Relaxed structures: MgTaN2

In MgTaN2, a fraction x of the Ta atoms was replaced by Nb. Every composition used one cell of 12 atoms with 3 of these sites, and the atoms and the lattice relaxed.

MgTaN2 (R-3m), relaxed in r2SCAN+SOC:
{"group": "R-3m", "cell": {"a": 3.043, "c": 15.502}, "sites": [["Mg", "3a", 0, 0, 0], ["N", "6c", 0, 0, 0.2478], ["Ta", "3b", 0, 0, 0.5]]}

Mg3Ta2NbN6 (C2/m), relaxed in PBEsol:
{"group": "C2/m", "cell": {"a": 5.258, "b": 9.105, "c": 5.45, "beta": 108.76}, "sites": [["Mg", "2a", 0, 0, 0], ["Mg", "4g", 0, 0.3341, 0], ["N", "4i", 0.244, 0, 0.7439], ["N", "8j", 0.2498, 0.3313, 0.7433], ["Nb", "2d", 0, 0.5, 0.5], ["Ta", "4h", 0, 0.1669, 0.5]]}

Mg3Ta2NbN6 (C2/m), relaxed in r2SCAN+SOC:
{"group": "C2/m", "cell": {"a": 5.281, "b": 9.146, "c": 5.456, "beta": 108.84}, "sites": [["Mg", "2a", 0, 0, 0], ["Mg", "4g", 0, 0.3341, 0], ["N", "4i", 0.2431, 0, 0.7442], ["N", "8j", 0.2497, 0.1692, 0.2568], ["Nb", "2d", 0, 0.5, 0.5], ["Ta", "4h", 0, 0.1669, 0.5]]}

Mg3TaNb2N6 (C2/m), relaxed in PBEsol:
{"group": "C2/m", "cell": {"a": 5.26, "b": 9.109, "c": 5.449, "beta": 108.78}, "sites": [["Mg", "2b", 0, 0.5, 0], ["Mg", "4g", 0, 0.1674, 0], ["N", "4i", 0.2485, 0, 0.2567], ["N", "8j", 0.2462, 0.1648, 0.7439], ["Nb", "4h", 0, 0.3336, 0.5], ["Ta", "2c", 0, 0, 0.5]]}

Mg3TaNb2N6 (C2/m), relaxed in r2SCAN+SOC:
{"group": "C2/m", "cell": {"a": 5.287, "b": 9.155, "c": 5.457, "beta": 108.85}, "sites": [["Mg", "2b", 0, 0.5, 0], ["Mg", "4g", 0, 0.1673, 0], ["N", "4i", 0.2476, 0, 0.2568], ["N", "8j", 0.2458, 0.1643, 0.7441], ["Nb", "4h", 0, 0.3336, 0.5], ["Ta", "2c", 0, 0, 0.5]]}

MgNbN2 (R-3m), relaxed in r2SCAN:
{"group": "R-3m", "cell": {"a": 3.053, "c": 15.502}, "sites": [["Mg", "3a", 0, 0, 0], ["N", "6c", 0, 0, 0.2481], ["Nb", "3b", 0, 0, 0.5]]}

MgNbN2 (R-3m), relaxed in PBEsol:
{"group": "R-3m", "cell": {"a": 3.037, "c": 15.476}, "sites": [["Mg", "3a", 0, 0, 0], ["N", "6c", 0, 0, 0.248], ["Nb", "3b", 0, 0, 0.5]]}

MgNbN2 (R-3m), relaxed in r2SCAN+SOC:
{"group": "R-3m", "cell": {"a": 3.053, "c": 15.5}, "sites": [["Mg", "3a", 0, 0, 0], ["N", "6c", 0, 0, 0.2481], ["Nb", "3b", 0, 0, 0.5]]}
